Relaxed surfaces of Sc3As2Te (P63/mmc)

Miller indices refer to the conventional cell with roughly a = 3.9 Å, c = 19.3 Å. A slab's termination, or an adsorbate's site, needn't be the most stable one. Unless it was free, the lattice is the bulk crystal's, which may come from another functional.

A (10-10) slab (12 As, 18 Sc and 6 Te atoms), relaxed in r2SCAN with the first 20 atoms held:
36
Lattice="3.9546 0 0 0 19.5255 0 0 0 28.5991" pbc="T T F"
Sc 0 2.957 12.016
Sc 0 6.806 12.016
As 0 11.316 12.016
As 0 17.973 12.016
As 1.977 1.553 13.158
As 1.977 8.21 13.158
Sc 1.977 12.72 13.158
Sc 1.977 16.569 13.158
Sc 0 0 14.3
Te 0 4.881 14.3
Sc 0 9.763 14.3
Te 0 14.644 14.3
Sc 1.977 2.957 15.441
Sc 1.977 6.806 15.441
As 1.977 11.316 15.441
As 1.977 17.973 15.441
As 0 1.553 16.583
As 0 8.21 16.583
Sc 0 12.72 16.583
Sc 0 16.569 16.583
Te 0 4.881 7.396
Sc 1.977 3.09 8.774
Sc 1.977 6.673 8.774
As 0 1.509 9.668
As 0 8.254 9.668
Sc 1.977 0.069 11.024
Te 1.977 4.881 10.98
Sc 1.977 9.693 11.024
Sc 1.977 9.832 17.575
Te 1.977 14.644 17.619
Sc 1.977 19.456 17.575
As 0 11.271 18.931
As 0 18.017 18.931
Sc 1.977 12.852 19.825
Sc 1.977 16.436 19.825
Te 0 14.644 21.204

A (0001) slab (8 As, 12 Sc and 4 Te atoms), relaxed in r2SCAN:
24
Lattice="3.9546 0 0 0 6.8496 0 0 0 34.4255" pbc="T T F"
Te 0 0.183 7.47
Sc 1.977 5.913 9.28
Sc 0 2.097 9.519
As 0 4.541 10.615
As 1.977 1.124 10.901
Sc 1.977 3.466 12.301
Sc 0 6.769 12.377
As 0 2.267 13.861
As 1.977 5.677 13.898
Sc 1.977 1.132 15.284
Sc 0 4.527 15.291
Te 1.977 3.4 17.224
Te 0 6.825 17.202
Sc 1.977 1.103 19.134
Sc 0 4.557 19.142
As 0 2.252 20.527
As 1.977 5.692 20.564
Sc 1.977 3.344 22.048
Sc 0 0.042 22.125
As 0 4.549 23.524
As 1.977 1.116 23.81
Sc 1.977 5.522 24.906
Sc 0 2.488 25.145
Te 1.977 3.608 26.955

A (10-12) slab (16 As, 24 Sc and 8 Te atoms), relaxed in r2SCAN:
48
Lattice="3.9546 0 0 0 20.692 0 0 0 30.8616" pbc="T T F"
Sc 1.977 5.876 8.045
Te 1.977 3.194 8.769
As 0 7.152 8.965
Sc 0 1.166 9.741
As 1.977 20.162 10.091
Sc 0 4.813 10.618
Sc 1.977 7.849 10.771
Sc 0 18.392 10.902
As 1.977 16.572 11.102
Sc 0 14.876 11.82
Te 1.977 12.753 11.969
As 0 9.127 12.07
Te 0 2.324 12.31
As 1.977 5.693 12.267
Sc 1.977 0.147 12.798
As 0 19.161 13.434
Sc 1.977 10.138 13.505
Sc 0 6.888 13.778
Sc 1.977 17.295 13.847
Sc 1.977 3.737 14.047
As 0 15.469 14.375
Sc 1.977 13.708 14.763
As 1.977 8.055 15.315
Te 0 11.555 15.276
As 0 4.702 15.547
Te 1.977 1.202 15.586
Sc 0 19.74 16.098
As 1.977 17.98 16.487
Sc 0 9.019 16.814
Sc 0 16.154 17.014
Sc 1.977 5.868 17.084
Sc 0 2.618 17.356
As 1.977 14.287 17.428
Sc 0 12.61 18.063
As 0 7.063 18.594
Te 1.977 10.432 18.551
As 1.977 3.63 18.791
Te 0 0.003 18.892
Sc 1.977 18.572 19.042
As 0 16.876 19.76
Sc 1.977 15.056 19.96
Sc 0 4.907 20.091
Sc 1.977 7.943 20.244
As 0 13.286 20.771
Sc 1.977 11.59 21.121
As 1.977 5.604 21.897
Te 0 9.562 22.092
Sc 0 6.88 22.817

A (10-11) slab (16 As, 24 Sc and 8 Te atoms), relaxed in r2SCAN with the first 31 atoms held:
48
Lattice="3.9546 0 0 1.9773 19.8235 0 0 0 31.9962" pbc="T T F"
Sc 1.977 9.024 11.667
Sc 3.955 15.925 11.718
Sc 3.955 5.915 12.28
As 1.977 0.543 12.497
Te 1.977 13.832 12.51
As 3.955 10.357 13.059
Sc 1.977 18.64 13.353
As 1.977 7.1 13.647
Te 3.955 3.625 14.197
As 3.955 16.913 14.209
Sc 1.977 11.542 14.426
Sc 1.977 1.532 14.989
Sc 3.955 8.433 15.04
Sc 1.977 15.333 15.091
Sc 1.977 5.323 15.653
Te 3.955 13.241 15.883
As 1.977 19.775 15.87
As 1.977 9.765 16.433
Sc 3.955 18.049 16.727
As 3.955 6.509 17.02
Te 1.977 3.033 17.57
As 1.977 16.322 17.583
Sc 3.955 10.95 17.8
Sc 3.955 0.94 18.362
Sc 1.977 7.841 18.413
Sc 3.955 14.742 18.465
Sc 3.955 4.731 19.027
As 3.955 19.184 19.244
Te 1.977 12.649 19.257
As 3.955 9.173 19.806
Sc 1.977 17.457 20.1
Te 3.955 4.809 7.381
Sc 1.977 2.812 8.438
Sc 1.977 6.334 9.037
As 3.955 1.112 9.062
Sc 3.955 19.254 10.124
As 3.955 7.755 10.18
As 1.977 17.469 10.723
Te 1.977 4.198 10.914
Sc 3.955 2.107 11.639
As 1.977 5.765 20.436
As 3.955 15.826 21.085
Sc 1.977 10.355 21.243
Sc 3.955 7.24 21.56
Sc 1.977 14.155 21.64
Te 3.955 12.229 22.845
As 1.977 8.252 23.21
Sc 3.955 9.666 23.932

A (20-21) slab (24 As, 36 Sc and 12 Te atoms), relaxed in r2SCAN with the first 44 atoms held:
72
Lattice="3.9546 0 0 1.9773 39.2008 0 0 0 29.8001" pbc="T T F"
As 3.955 27.43 11.721
Sc 3.955 2.547 11.831
Sc 1.977 19.152 12.141
Sc 3.955 6.381 12.167
Sc 3.955 35.757 12.451
As 3.955 10.873 12.561
Te 1.977 24.014 12.568
As 1.977 1.048 12.845
Sc 1.977 28.877 12.994
As 3.955 17.505 13.143
As 1.977 7.68 13.427
Te 1.977 33.74 13.42
Sc 3.955 21.997 13.537
Sc 1.977 12.172 13.821
Sc 1.977 38.602 13.847
Sc 3.955 25.832 13.873
Sc 1.977 16.007 14.157
Te 3.955 4.264 14.273
As 3.955 30.324 14.267
As 1.977 20.499 14.551
Sc 3.955 9.127 14.7
As 3.955 36.956 14.848
Te 3.955 13.99 15.126
As 1.977 27.131 15.133
Sc 1.977 2.247 15.242
Sc 1.977 31.623 15.527
Sc 1.977 6.082 15.579
Sc 3.955 18.852 15.553
Sc 1.977 35.457 15.863
As 1.977 10.574 15.973
Te 3.955 23.715 15.979
As 3.955 0.749 16.257
Sc 3.955 28.578 16.406
As 1.977 17.206 16.554
As 3.955 7.381 16.839
Te 3.955 33.44 16.832
Sc 1.977 21.698 16.948
Sc 3.955 11.873 17.233
Sc 1.977 25.533 17.285
Sc 3.955 38.303 17.259
Sc 3.955 15.707 17.569
As 1.977 30.025 17.679
As 3.955 20.2 17.963
Sc 1.977 8.828 18.112
Te 3.955 4.876 7.398
Sc 1.977 2.97 8.611
Sc 1.977 6.536 8.931
Te 3.955 24.337 9.046
As 3.955 1.32 9.364
As 3.955 8.034 9.957
Sc 1.977 22.406 10.251
Sc 1.977 25.991 10.577
Sc 3.955 38.943 10.576
Te 1.977 4.556 10.967
As 3.955 20.748 11.014
As 1.977 37.211 11.332
Sc 1.977 9.344 11.43
Te 1.977 13.695 18.439
As 1.977 36.763 18.385
As 3.955 26.688 18.594
Sc 1.977 18.497 18.809
Sc 3.955 31.321 19.005
Sc 3.955 35.139 19.078
As 3.955 10.207 19.488
Sc 1.977 28.248 19.599
As 3.955 16.95 20.035
Te 1.977 33.326 20.448
Sc 1.977 11.728 20.491
Sc 1.977 15.298 20.783
As 3.955 29.397 21.153
Sc 1.977 30.868 21.748
Te 3.955 13.395 22.01
